Relaxed structures from a DFT study of Ni substituting for Al at the asymmetric 52.2° grain boundary (3 -4 0)/(2 -11 10) (Σ75) in CsCl-type NiAl

They can include metastable forms and reference structures, such as a clean host or a free molecule. Learned potentials proposed many of the starting structures, and made any amorphous part.

A form of the boundary (Al151Ni159), relaxed in r2SCAN:
310
Lattice="8.5913 0 -0.0038 -2.8638 14.3188 0.0137 1.4065 -4.5069 29.9948" pbc="T T T"
Al 0 0 0
Al 2.857 0.002 0.006
Ni -1.427 12.306 0.138
Ni 1.43 12.305 0.143
Ni 4.301 12.3 0.127
Al 0.005 10.302 0.463
Al 2.859 10.3 0.452
Al 5.737 10.302 0.458
Ni -1.427 8.301 0.827
Ni 1.432 8.287 0.836
Ni 4.29 8.3 0.839
Al 0 6.299 1.163
Al 2.859 6.298 1.165
Al 5.721 6.304 1.166
Ni 1.427 4.291 1.537
Ni 4.294 4.306 1.547
Ni 7.152 4.313 1.536
Al -0.007 2.313 1.873
Al 2.868 2.313 1.865
Al 5.726 2.318 1.87
Ni 1.423 0.293 2.033
Ni 4.313 0.296 2.006
Ni 7.164 0.287 2.034
Al 0.006 12.6 2.175
Al 2.874 12.597 2.163
Al 5.733 12.588 2.16
Ni 1.441 10.597 2.44
Ni 4.294 10.576 2.413
Ni -1.425 10.581 2.454
Al 0.003 8.601 2.83
Al 2.863 8.594 2.833
Al 5.715 8.595 2.821
Ni 1.421 6.594 3.149
Ni 7.157 6.622 3.132
Ni 4.278 6.594 3.155
Al -0.025 4.602 3.535
Al 2.852 4.596 3.54
Al 5.735 4.598 3.542
Al 2.868 0.606 4.018
Ni 1.448 2.615 3.95
Ni 4.273 2.628 3.975
Ni 7.159 2.636 3.953
Al -0.009 0.61 4.076
Al 5.763 0.634 4.058
Ni 4.317 12.889 4.142
Ni -1.443 12.901 4.158
Ni 1.471 12.939 4.155
Al 0.045 10.892 4.409
Al 2.87 10.887 4.399
Al 5.721 10.871 4.4
Ni -1.476 8.878 4.842
Ni 1.449 8.912 4.858
Ni 4.299 8.873 4.892
Al -0.008 6.89 5.126
Al 2.833 6.916 5.144
Al 5.686 6.877 5.114
Ni 1.385 4.899 5.5
Ni 4.295 4.896 5.504
Ni 7.134 4.88 5.623
Ni 1.439 0.837 6.048
Ni 4.303 0.816 6.009
Al 0.027 2.935 5.96
Al 5.699 2.902 5.993
Al 2.842 2.85 6.117
Al -0.003 13.177 6.127
Ni 7.245 0.991 6.192
Al 5.75 13.125 6.211
Al 2.974 13.245 6.152
Ni -1.369 11.156 6.255
Ni 4.267 11.151 6.275
Ni 1.515 11.221 6.383
Al -0.043 9.175 6.797
Al 2.836 9.263 6.925
Ni 7.101 7.185 6.966
Al 5.687 9.243 7.021
Ni 4.259 7.213 7.088
Ni 1.355 7.303 7.11
Al 2.778 5.33 7.351
Al -0.045 5.138 7.65
Al 5.776 5.328 7.703
Ni 4.255 -1.032 8.001
Ni 7.073 3.086 8.048
Ni 1.537 -0.858 8.119
Al 5.592 0.968 8.136
Ni 7.511 -0.501 8.217
Ni 3.011 1.233 8.217
Al 0.467 1.448 8.237
Al -0.044 11.326 8.235
Ni 5.803 11.439 8.169
Al 3.216 11.765 8.312
Ni 1.722 3.556 8.528
Al 4.272 3.281 8.669
Ni 1.072 9.142 9.048
Al -0.673 7.388 9.127
Ni 5.544 7.726 9.13
Ni 3.991 5.643 9.237
Al 3.084 7.89 9.221
Ni 1.393 6.177 9.256
Ni 4.09 10.086 9.634
Al 6.554 9.792 9.653
Ni 1.587 11.32 9.958
Ni 5.777 -0.887 10.11
Al 3.372 -0.501 10.113
Al 5.263 12.529 10.108
Ni -1.04 11.94 10.169
Ni 1.025 0.189 10.319
Al 7.283 0.912 10.299
Ni 4.86 1.578 10.451
Al 2.503 2.135 10.472
Ni 0.141 2.825 10.458
Al 6.426 3.55 10.473
Al 1.757 4.669 10.903
Ni -0.592 5.461 10.946
Ni 4.087 4.047 11.018
Al 5.596 6.099 10.989
Al 0.869 7.457 11.239
Ni 3.169 6.643 11.31
Ni 7.05 8.064 11.333
Al 4.666 8.667 11.421
Ni 2.336 9.356 11.361
Al -0.071 10.153 11.484
Al 3.399 11.537 11.724
Ni 5.869 10.842 11.806
Ni 1.01 12.355 12.056
Al 1.511 -1.373 12.217
Ni 7.697 -0.733 12.212
Al 5.364 -0.051 12.311
Ni 2.979 0.586 12.377
Al 0.607 1.247 12.451
Ni 6.865 1.95 12.458
Al 4.513 2.501 12.725
Ni 2.15 3.144 12.76
Al -0.215 3.86 12.764
Ni 6.049 4.505 12.831
Al 3.62 5.123 13.081
Ni 1.244 5.832 13.102
Al 7.462 6.5 13.147
Ni 5.075 7.11 13.218
Al 2.673 7.882 13.301
Ni 0.271 8.549 13.346
Al 6.483 9.16 13.485
Ni 4.07 9.92 13.527
Al 1.667 10.56 13.655
Ni -0.729 11.179 13.798
Ni 5.885 -1.727 14.044
Al 5.431 11.923 13.974
Al 3.501 -1.063 14.23
Ni 1.089 -0.364 14.354
Al 7.315 0.3 14.396
Ni 4.937 0.908 14.571
Al 2.563 1.573 14.624
Ni 0.223 2.297 14.648
Al 6.416 2.91 14.74
Ni 4.02 3.538 14.895
Al 1.637 4.275 14.936
Ni 7.856 4.919 14.996
Al 5.484 5.563 15.063
Ni 3.101 6.3 15.104
Al 0.705 6.928 15.26
Ni 6.898 7.541 15.351
Al 4.558 8.265 15.375
Ni 2.184 8.93 15.428
Al -0.194 9.538 15.604
Ni 6.032 10.202 15.646
Al 3.619 10.901 15.769
Al 1.689 -2.085 16.026
Ni 1.236 11.565 15.955
Ni 7.85 -1.341 16.201
Al 5.453 -0.722 16.345
Ni 3.051 -0.082 16.473
Al 0.638 0.677 16.515
Ni 6.85 1.289 16.653
Al 4.448 1.956 16.698
Ni 2.046 2.728 16.781
Al -0.342 3.338 16.852
Ni 5.877 4.006 16.898
Al 3.5 4.715 16.919
Ni 1.072 5.332 17.168
Al 7.336 5.978 17.235
Ni 4.971 6.694 17.239
Al 2.608 7.337 17.274
Ni 0.256 7.888 17.541
Al 6.513 8.591 17.549
Ni 4.142 9.252 17.623
Al 1.757 9.889 17.688
Ni -0.576 10.57 17.787
Al 5.61 11.211 17.782
Ni 6.111 -2.517 17.944
Ni 1.251 -1.004 18.193
Al 3.721 -1.699 18.275
Al 7.191 -0.315 18.515
Ni 4.785 0.482 18.639
Al 2.454 1.171 18.578
Ni 0.07 1.774 18.666
Ni 3.952 3.194 18.689
Al 6.251 2.381 18.76
Al 1.525 3.739 19.01
Ni 3.033 5.791 18.981
Ni 7.713 4.377 19.054
Al 5.363 5.169 19.096
Al 0.694 6.288 19.526
Ni 6.979 7.013 19.542
Al 4.618 7.702 19.527
Ni 2.261 8.26 19.548
Al -0.163 8.925 19.7
Ni 6.096 9.649 19.68
Ni 8.16 -2.102 19.831
Al 1.857 -2.691 19.891
Al 3.749 10.338 19.887
Ni 1.344 10.724 19.889
Ni 5.534 -1.482 20.042
Al 0.566 0.045 20.346
Ni 3.031 -0.248 20.366
Ni 5.727 3.661 20.744
Al 4.036 1.947 20.778
Ni 3.129 4.195 20.762
Ni 1.577 2.112 20.869
Al 7.794 2.45 20.873
Ni 6.049 0.696 20.952
Al 2.849 6.557 21.331
Ni 5.399 6.281 21.472
Al 3.905 -1.927 21.687
Ni 1.317 -1.601 21.83
Al 7.165 -1.488 21.765
Al 6.654 8.389 21.762
Ni 4.109 8.605 21.782
Ni -0.391 10.339 21.782
Al 1.528 8.87 21.864
Ni 5.583 10.696 21.88
Ni 0.047 6.751 21.951
Ni 2.866 10.87 21.998
Al 1.344 4.51 22.297
Al 7.166 4.699 22.349
Al 4.342 4.508 22.649
Ni 5.765 2.535 22.889
Ni 2.861 2.625 22.911
Al 1.434 0.595 22.979
Ni 0.02 2.653 23.033
Al 4.285 0.575 23.074
Al 7.164 0.663 23.202
Ni 5.606 -1.383 23.616
Ni 2.854 -1.313 23.725
Ni 8.49 -1.318 23.744
Al 4.146 -3.407 23.847
Al 1.37 -3.287 23.789
Ni -0.125 8.847 23.807
Al 7.123 -3.339 23.872
Al 4.279 6.988 23.883
Al 1.422 6.935 24.006
Al 7.094 6.903 24.04
Ni 2.818 9.022 23.99
Ni 5.682 9.001 23.951
Ni -0.013 4.958 24.377
Ni 2.826 4.941 24.495
Ni 5.736 4.939 24.499
Al 4.287 2.922 24.856
Al 7.128 2.947 24.873
Al 1.434 2.961 24.885
Ni 5.672 0.926 25.141
Ni 2.822 0.965 25.107
Ni 8.597 0.96 25.157
Al 7.076 -1.054 25.59
Al 1.399 -1.033 25.599
Al 4.251 -1.049 25.6
Ni 5.65 -3.101 25.845
Ni 8.563 -3.063 25.842
Ni 2.803 -3.051 25.857
Al 1.358 9.204 25.941
Al 7.13 9.228 25.924
Ni -0.039 7.202 26.046
Ni 2.847 7.21 26.024
Ni 5.672 7.223 26.049
Al 4.253 9.232 25.981
Al 1.386 5.24 26.458
Al 4.268 5.241 26.46
Al 7.146 5.236 26.464
Ni 2.843 3.244 26.844
Ni -0.036 3.216 26.867
Ni 5.699 3.244 26.85
Al 1.406 1.243 27.178
Al 4.257 1.244 27.166
Al 7.118 1.237 27.169
Ni 8.546 -0.743 27.546
Ni 5.679 -0.759 27.56
Ni 2.826 -0.738 27.586
Al 1.388 -2.75 27.839
Al 4.246 -2.759 27.836
Al 7.114 -2.762 27.824
Ni 2.808 9.541 27.993
Ni 5.698 9.545 27.966
Ni -0.043 9.551 27.965
Al 1.395 7.519 28.13
Al 4.252 7.525 28.134
Al 7.128 7.525 28.126
Ni -0.031 5.525 28.464
Ni 2.827 5.532 28.453
Ni 5.694 5.547 28.462
Al 1.4 3.534 28.834
Al 4.262 3.54 28.834
Al 7.121 3.539 28.836
Ni 2.831 1.538 29.161
Ni 8.547 1.537 29.172
Ni 5.689 1.551 29.164
Al 1.383 -0.464 29.541
Al 4.262 -0.462 29.547
Al 7.116 -0.464 29.536
Ni 2.819 -2.462 29.872
Ni 5.691 -2.468 29.856
Ni 8.548 -2.469 29.861
Al 7.128 -4.483 29.98

A form of the boundary (Al151Ni159), relaxed in r2SCAN:
310
Lattice="8.5913 0 0.0018 -2.8638 14.3188 0.0124 1.3836 -4.5101 29.9948" pbc="T T T"
Al 0 0 0
Al 2.857 0.002 0.006
Ni -1.427 12.306 0.137
Ni 1.43 12.306 0.143
Ni 4.301 12.3 0.127
Al 0.005 10.302 0.463
Al 2.859 10.3 0.452
Al 5.737 10.302 0.458
Ni -1.427 8.301 0.827
Ni 1.432 8.287 0.836
Ni 4.29 8.3 0.839
Al 0 6.299 1.163
Al 2.859 6.298 1.165
Al 5.721 6.304 1.166
Ni 1.427 4.291 1.538
Ni 4.294 4.306 1.547
Ni 7.152 4.313 1.536
Al -0.007 2.313 1.873
Al 2.868 2.313 1.865
Al 5.726 2.318 1.87
Ni 1.423 0.293 2.033
Ni 4.313 0.296 2.006
Ni 7.164 0.286 2.035
Al 0.006 12.6 2.175
Al 2.874 12.596 2.163
Al 5.733 12.588 2.16
Ni 1.441 10.597 2.44
Ni 4.294 10.576 2.413
Ni -1.425 10.581 2.454
Al 0.003 8.6 2.83
Al 2.863 8.594 2.833
Al 5.715 8.594 2.821
Ni 1.421 6.594 3.149
Ni 7.157 6.621 3.132
Ni 4.278 6.594 3.155
Al -0.025 4.602 3.536
Al 2.852 4.596 3.54
Al 5.734 4.598 3.542
Al 2.868 0.606 4.018
Ni 1.448 2.615 3.95
Ni 4.274 2.628 3.975
Ni 7.16 2.636 3.954
Al -0.009 0.61 4.076
Al 5.763 0.634 4.058
Ni 4.317 12.888 4.142
Ni -1.443 12.901 4.158
Ni 1.471 12.939 4.155
Al 0.044 10.892 4.41
Al 2.87 10.887 4.399
Al 5.722 10.871 4.4
Ni -1.476 8.878 4.842
Ni 1.448 8.912 4.858
Ni 4.299 8.873 4.892
Al -0.008 6.89 5.126
Al 2.833 6.916 5.144
Al 5.687 6.877 5.113
Ni 1.385 4.899 5.501
Ni 4.295 4.896 5.505
Ni 7.134 4.88 5.622
Ni 1.439 0.836 6.048
Ni 4.303 0.816 6.009
Al 0.028 2.935 5.961
Al 5.699 2.903 5.994
Al 2.842 2.85 6.116
Al -0.003 13.177 6.127
Ni 7.245 0.991 6.192
Al 5.75 13.125 6.211
Al 2.975 13.245 6.152
Ni -1.37 11.157 6.256
Ni 4.267 11.15 6.274
Ni 1.515 11.221 6.383
Al -0.043 9.175 6.797
Al 2.837 9.263 6.925
Ni 7.1 7.184 6.965
Al 5.687 9.243 7.021
Ni 4.26 7.213 7.088
Ni 1.355 7.303 7.11
Al 2.778 5.33 7.351
Al -0.047 5.14 7.649
Al 5.776 5.327 7.702
Ni 4.255 -1.032 8.001
Ni 7.075 3.086 8.049
Ni 1.537 -0.86 8.119
Al 5.591 0.968 8.136
Ni 7.509 -0.503 8.217
Ni 3.01 1.232 8.216
Al 0.465 1.445 8.236
Al -0.044 11.326 8.235
Ni 5.802 11.438 8.17
Al 3.215 11.764 8.311
Ni 1.716 3.555 8.523
Al 4.27 3.281 8.668
Ni 1.075 9.143 9.046
Al -0.672 7.39 9.126
Ni 5.544 7.725 9.13
Ni 3.992 5.642 9.237
Al 3.085 7.889 9.22
Ni 1.393 6.177 9.255
Ni 4.088 10.085 9.635
Al 6.552 9.792 9.653
Ni 1.587 11.319 9.958
Ni 5.775 -0.887 10.11
Al 3.37 -0.502 10.112
Al 5.261 12.528 10.108
Ni -1.042 11.939 10.169
Ni 1.023 0.187 10.32
Al 7.282 0.912 10.299
Ni 4.858 1.577 10.451
Al 2.501 2.135 10.47
Ni 0.14 2.824 10.456
Al 6.425 3.549 10.473
Al 1.757 4.668 10.902
Ni -0.593 5.461 10.944
Ni 4.086 4.046 11.018
Al 5.595 6.098 10.99
Al 0.868 7.456 11.239
Ni 3.168 6.643 11.31
Ni 7.05 8.063 11.333
Al 4.666 8.665 11.421
Ni 2.335 9.355 11.36
Al -0.072 10.152 11.483
Al 3.398 11.537 11.725
Ni 5.867 10.841 11.807
Ni 1.008 12.354 12.055
Al 1.509 -1.374 12.218
Ni 7.695 -0.733 12.212
Al 5.362 -0.052 12.311
Ni 2.977 0.585 12.375
Al 0.605 1.246 12.45
Ni 6.863 1.949 12.458
Al 4.511 2.499 12.725
Ni 2.148 3.143 12.758
Al -0.217 3.859 12.763
Ni 6.047 4.504 12.831
Al 3.619 5.122 13.08
Ni 1.242 5.831 13.101
Al 7.461 6.499 13.146
Ni 5.073 7.108 13.219
Al 2.671 7.881 13.301
Ni 0.269 8.548 13.345
Al 6.482 9.159 13.484
Ni 4.068 9.919 13.527
Al 1.666 10.558 13.655
Ni -0.731 11.178 13.797
Ni 5.883 -1.728 14.045
Al 5.43 11.922 13.974
Al 3.499 -1.064 14.229
Ni 1.087 -0.365 14.354
Al 7.313 0.299 14.396
Ni 4.935 0.907 14.571
Al 2.56 1.573 14.623
Ni 0.221 2.296 14.647
Al 6.414 2.909 14.74
Ni 4.018 3.537 14.895
Al 1.635 4.274 14.935
Ni -0.737 4.918 14.999
Al 5.482 5.562 15.063
Ni 3.099 6.298 15.104
Al 0.703 6.927 15.259
Ni 6.896 7.54 15.351
Al 4.557 8.263 15.376
Ni 2.182 8.929 15.428
Al -0.195 9.537 15.603
Ni 6.03 10.2 15.645
Al 3.618 10.9 15.769
Al 1.688 -2.086 16.025
Ni 1.234 11.564 15.954
Ni 7.848 -1.342 16.202
Al 5.452 -0.723 16.344
Ni 3.049 -0.083 16.472
Al 0.636 0.677 16.515
Ni 6.848 1.288 16.654
Al 4.446 1.955 16.698
Ni 2.044 2.728 16.78
Al -0.343 3.337 16.852
Ni 5.875 4.005 16.898
Al 3.499 4.714 16.918
Ni 1.07 5.332 17.167
Al 7.334 5.977 17.235
Ni 4.969 6.693 17.24
Al 2.606 7.337 17.274
Ni 0.255 7.886 17.54
Al 6.512 8.59 17.548
Ni 4.141 9.251 17.623
Al 1.755 9.888 17.688
Ni -0.578 10.569 17.786
Al 5.608 11.21 17.781
Ni 6.11 -2.518 17.944
Ni 1.25 -1.005 18.192
Al 3.719 -1.701 18.273
Al 7.189 -0.316 18.516
Ni 4.782 0.481 18.638
Al 2.452 1.171 18.577
Ni 0.068 1.773 18.666
Ni 3.949 3.193 18.689
Al 6.249 2.38 18.76
Al 1.523 3.738 19.009
Ni 3.031 5.79 18.98
Ni 7.71 4.375 19.055
Al 5.361 5.168 19.097
Al 0.693 6.287 19.526
Ni 6.977 7.012 19.542
Al 4.617 7.701 19.528
Ni 2.26 8.259 19.548
Al -0.164 8.924 19.699
Ni 6.094 9.649 19.679
Ni 8.159 -2.103 19.83
Al 1.856 -2.692 19.89
Al 3.747 10.338 19.887
Ni 1.342 10.723 19.889
Ni 5.53 -1.483 20.041
Al 0.565 0.044 20.345
Ni 3.03 -0.249 20.364
Ni 5.724 3.659 20.743
Al 4.032 1.947 20.778
Ni 3.125 4.194 20.762
Ni 1.573 2.111 20.868
Al 7.79 2.446 20.873
Ni 6.043 0.693 20.952
Al 2.848 6.555 21.33
Ni 5.401 6.281 21.475
Al 3.902 -1.928 21.687
Ni 1.316 -1.603 21.829
Al 7.162 -1.49 21.763
Al 6.652 8.391 21.762
Ni 4.107 8.604 21.783
Ni -0.392 10.339 21.781
Ni 0.042 6.75 21.95
Al 1.526 8.868 21.863
Ni 5.581 10.695 21.879
Ni 2.863 10.868 21.998
Al 1.341 4.509 22.296
Al 7.164 4.696 22.349
Al 4.339 4.506 22.647
Ni 5.762 2.533 22.888
Ni 2.857 2.623 22.911
Al 1.431 0.593 22.978
Ni 0.017 2.652 23.033
Al 4.281 0.573 23.074
Al 7.16 0.661 23.201
Ni 5.603 -1.385 23.615
Ni 2.85 -1.315 23.725
Ni 8.487 -1.321 23.743
Al 4.143 -3.409 23.847
Al 1.367 -3.289 23.788
Ni -0.128 8.845 23.806
Al 7.12 -3.341 23.871
Al 4.275 6.986 23.882
Al 1.418 6.933 24.005
Al 7.09 6.901 24.038
Ni 2.814 9.02 23.99
Ni 5.678 9 23.951
Ni -0.017 4.956 24.377
Ni 2.823 4.94 24.494
Ni 5.733 4.937 24.498
Al 4.284 2.92 24.855
Al 7.125 2.945 24.872
Al 1.431 2.959 24.885
Ni 5.669 0.924 25.14
Ni 2.818 0.963 25.106
Ni 8.593 0.958 25.156
Al 4.248 -1.051 25.599
Al 7.073 -1.056 25.589
Al 1.396 -1.035 25.598
Ni 5.646 -3.103 25.844
Ni 8.56 -3.065 25.841
Ni 2.8 -3.052 25.857
Al 1.354 9.202 25.94
Al 7.126 9.226 25.923
Ni -0.042 7.2 26.044
Ni 2.844 7.208 26.023
Ni 5.669 7.221 26.048
Al 4.249 9.23 25.981
Al 1.383 5.238 26.457
Al 4.265 5.24 26.459
Al 7.142 5.234 26.463
Ni 2.839 3.242 26.844
Ni 5.696 3.242 26.849
Ni -0.04 3.215 26.867
Al 1.403 1.242 27.177
Al 4.254 1.242 27.165
Al 7.115 1.236 27.168
Ni 8.543 -0.745 27.545
Ni 5.676 -0.761 27.559
Ni 2.823 -0.74 27.585
Al 1.384 -2.752 27.839
Al 4.243 -2.76 27.836
Al 7.111 -2.764 27.823
Ni -0.046 9.55 27.964
Ni 2.805 9.54 27.992
Ni 5.695 9.543 27.965
Al 1.392 7.518 28.129
Al 4.249 7.523 28.133
Al 7.125 7.523 28.125
Ni -0.035 5.523 28.463
Ni 2.823 5.53 28.452
Ni 5.69 5.545 28.461
Al 1.397 3.532 28.833
Al 4.259 3.538 28.834
Al 7.117 3.537 28.836
Ni 2.828 1.536 29.16
Ni 5.686 1.549 29.163
Ni 8.544 1.535 29.172
Al 1.38 -0.466 29.54
Al 4.258 -0.464 29.547
Al 7.113 -0.466 29.536
Ni 2.816 -2.464 29.872
Ni 5.688 -2.47 29.856
Ni 8.544 -2.47 29.861
Al 7.124 -4.485 29.98
